Relaxed structures: Fm-3m Tl2PtCl6(111) on R-3m KTbS2(0001)

2 cells of Tl2PtCl6(111) on 6 of KTbS2(0001), with [10-1] along [1-100]; the film is strained by +2.0% and +2.0% in the plane and −1.2% along its normal. The learned potential PET-MAD placed the film on the substrate, for up to three pairs of terminations. DFT then relaxed up to 6 Å on each side of the interface, with the rest of the substrate held and the rest of the film rigid, and the same atoms of each slab alone.

The interface (48 Cl, 18 K, 8 Pt, 36 S, 18 Tb and 16 Tl atoms), relaxed in r2SCAN+rVV10:
144
Lattice="-6.0574 -3.4972 0 6.0574 -10.4917 0 0 0 57.6" pbc="T T F"
K 1.992 -10.509 7.121
K -0.027 -7.011 7.121
K -2.046 -3.514 7.121
S 0.006 -11.652 8.994
S -2.013 -8.155 8.994
S 2.008 -8.165 8.955
S -4.032 -4.658 8.994
S -0.011 -4.668 8.955
S -2.03 -1.171 8.955
Tb 4.054 -9.319 10.427
Tb 2.035 -5.822 10.427
Tb 0.015 -2.325 10.427
Tb -0.022 -9.338 10.476
Tb -2.041 -5.841 10.476
Tb -4.061 -2.344 10.476
S 2.035 -10.481 11.936
S 6.04 -10.5 11.938
S 0.015 -6.984 11.936
S 4.021 -7.003 11.938
S -2.004 -3.486 11.936
S 2.002 -3.506 11.938
K 0 -11.657 14.066
K -2.019 -8.16 14.066
K 2.019 -8.16 14.066
K -4.038 -4.663 14.066
K 0 -4.663 14.066
K -2.019 -1.166 14.066
S 0 -9.326 16.215
S 4.038 -9.326 16.215
S -2.019 -5.829 16.215
S 2.019 -5.829 16.215
S -4.038 -2.332 16.215
S 0 -2.332 16.215
Tb 2.019 -10.492 17.704
Tb 0 -6.995 17.704
Tb 4.038 -6.994 17.704
Tb -2.019 -3.497 17.704
Tb 2.019 -3.497 17.704
Tb 0 0 17.704
S 0 -11.657 19.194
S -2.019 -8.16 19.194
S 2.019 -8.16 19.194
S -4.038 -4.663 19.194
S 0 -4.663 19.194
S -2.019 -1.166 19.194
K 0 -9.326 21.342
K 4.038 -9.326 21.342
K -2.019 -5.829 21.342
K 2.019 -5.829 21.342
K -4.038 -2.332 21.342
K 0 -2.332 21.342
S 2.03 -10.48 23.433
S -6.042 -3.52 23.438
S -4.027 -6.996 23.489
S -0.016 -7.001 23.492
S 4.018 -6.97 23.452
S -2.023 -3.511 23.473
Tb -0.006 -11.654 24.864
Tb 4.051 -11.647 24.97
Tb -2.032 -8.168 25.033
Tb 2.026 -8.164 24.998
Tb -4.047 -4.676 25.01
Tb 0.008 -4.657 24.994
S 2.004 -12.796 26.392
S 0.011 -9.384 26.436
S 4.063 -9.321 26.377
S 2.015 -5.84 26.441
S -0.01 -2.323 26.44
S -2.015 -5.805 26.484
K 0.033 -7.045 28.437
K -0.039 -11.879 28.485
K -2.067 -3.332 28.46
Cl -4.401 -3.142 30.795
Cl -1.115 -5.132 30.857
Cl -1.187 -1.403 30.931
Cl -1.069 -8.508 30.985
Cl 1.829 -6.784 30.984
Tl 1.911 -3.322 31.08
Cl 4.742 -8.534 31.198
Tl 1.975 -10.219 31.426
Pt 5.886 -10.275 32.292
Pt -0.129 -6.788 32.275
Cl -5.143 -4.989 33.491
Cl -2.071 -6.779 33.589
Cl 0.795 -5.087 33.587
Cl 0.837 -12.173 33.674
Cl 0.841 -8.419 33.704
Cl 4.05 -10.391 33.759
Tl -2.166 -10.205 33.833
Tl -2.14 -3.304 33.76
Cl 2.95 -12.112 36.534
Cl -0.216 -10.254 36.542
Tl 5.926 -10.267 36.497
Cl 2.948 -8.426 36.538
Tl -0.132 -6.769 36.497
Cl 2.949 -5.117 36.534
Cl -3.109 -4.928 36.538
Cl -0.217 -3.26 36.542
Pt -2.142 -10.265 37.865
Pt -2.142 -3.271 37.865
Cl -1.177 -11.916 39.199
Tl 1.89 -10.269 39.235
Cl -1.177 -8.608 39.195
Cl 1.988 -6.785 39.183
Cl -1.177 -4.922 39.199
Cl -4.07 -3.288 39.183
Tl 1.89 -3.275 39.235
Cl -1.177 -1.614 39.195
Tl 3.906 -6.769 42.027
Tl -2.151 -3.272 42.027
Cl 0.929 -11.923 42.068
Cl 3.822 -10.254 42.072
Cl 0.93 -8.615 42.064
Cl -2.236 -6.757 42.072
Cl 0.929 -4.928 42.068
Cl 0.93 -1.62 42.064
Pt 1.896 -10.265 43.395
Pt -4.161 -6.768 43.395
Cl 2.861 -11.916 44.729
Cl -0.032 -10.282 44.713
Cl 2.861 -8.608 44.726
Cl -3.197 -8.419 44.729
Cl -3.196 -5.111 44.726
Cl -0.032 -3.288 44.713
Tl 5.928 -10.269 44.765
Tl -0.129 -6.772 44.765
Tl 1.888 -10.269 47.64
Tl 1.888 -3.275 47.64
Cl 4.977 -8.62 47.694
Cl -1.079 -8.425 47.696
Cl 1.777 -6.771 47.692
Cl -1.08 -5.123 47.694
Cl -4.28 -3.274 47.692
Cl -1.079 -1.43 47.696
Pt 5.93 -10.27 49.054
Pt -0.128 -6.773 49.054
Tl -2.145 -10.269 50.284
Tl -2.145 -3.274 50.284
Cl 0.822 -12.104 50.387
Cl 4.014 -10.274 50.384
Cl 0.831 -8.425 50.391
Cl -2.043 -6.777 50.384
Cl 0.822 -5.11 50.387
Cl -5.227 -4.928 50.391

The strained slab of Fm-3m Tl2PtCl6(111) alone (48 Cl, 8 Pt and 16 Tl atoms), relaxed in r2SCAN+rVV10:
72
Lattice="-6.0574 -3.4972 0 6.0574 -10.4917 0 0 0 33.6" pbc="T T F"
Cl -1.082 -12.106 7.18
Cl -1.079 -8.424 7.178
Cl 1.79 -6.766 7.176
Cl -1.081 -5.114 7.181
Cl -4.268 -3.269 7.177
Cl -1.078 -1.429 7.179
Tl 1.901 -10.269 7.433
Tl -4.157 -6.772 7.433
Pt -0.122 -13.761 8.498
Pt -0.121 -6.769 8.498
Cl 0.833 -12.105 9.849
Tl -2.14 -10.264 9.815
Cl 4.022 -10.267 9.848
Cl 0.838 -8.425 9.846
Cl -2.034 -6.77 9.846
Cl 0.833 -5.112 9.848
Cl -5.221 -4.926 9.844
Tl -2.14 -3.269 9.815
Tl -0.123 -13.766 12.662
Cl 2.958 -12.114 12.699
Cl -0.208 -10.257 12.707
Cl -3.099 -8.617 12.699
Cl 2.957 -8.428 12.704
Tl -0.123 -6.772 12.662
Cl -3.101 -4.931 12.704
Cl -0.208 -3.262 12.707
Pt -2.134 -10.268 14.03
Pt -2.134 -3.274 14.03
Cl 1.996 -6.787 15.349
Cl -4.061 -3.29 15.349
Cl -1.169 -11.919 15.364
Tl 1.898 -10.272 15.401
Cl -1.169 -8.611 15.361
Tl -4.159 -6.774 15.401
Cl -1.169 -4.924 15.364
Cl -1.169 -1.616 15.361
Cl 0.938 -11.925 18.234
Tl -2.143 -10.269 18.193
Cl 3.83 -10.257 18.238
Cl 0.939 -8.617 18.23
Cl -2.227 -6.759 18.238
Cl -5.119 -5.12 18.23
Cl 0.938 -4.931 18.234
Tl -2.143 -3.275 18.193
Pt 1.905 -10.268 19.561
Pt -4.153 -6.771 19.561
Tl -0.121 -13.769 20.931
Cl 2.869 -11.918 20.895
Cl -0.023 -10.285 20.879
Cl 2.869 -8.611 20.891
Cl -3.188 -8.421 20.895
Tl -0.121 -6.774 20.931
Cl -3.188 -5.114 20.891
Cl -0.023 -3.29 20.879
Tl 1.897 -10.272 23.805
Tl -4.161 -6.775 23.805
Cl -1.072 -12.12 23.86
Cl -1.071 -8.427 23.862
Cl 1.785 -6.773 23.858
Cl -1.072 -5.126 23.86
Cl -4.272 -3.276 23.858
Cl -1.071 -1.433 23.862
Pt -0.119 -13.77 25.22
Pt -0.119 -6.775 25.22
Tl -2.136 -10.271 26.45
Tl -2.136 -3.277 26.45
Cl 4.022 -10.276 26.549
Cl -2.035 -6.779 26.549
Cl 0.831 -12.107 26.553
Cl 0.839 -8.428 26.557
Cl 0.831 -5.112 26.553
Cl -5.218 -4.931 26.557
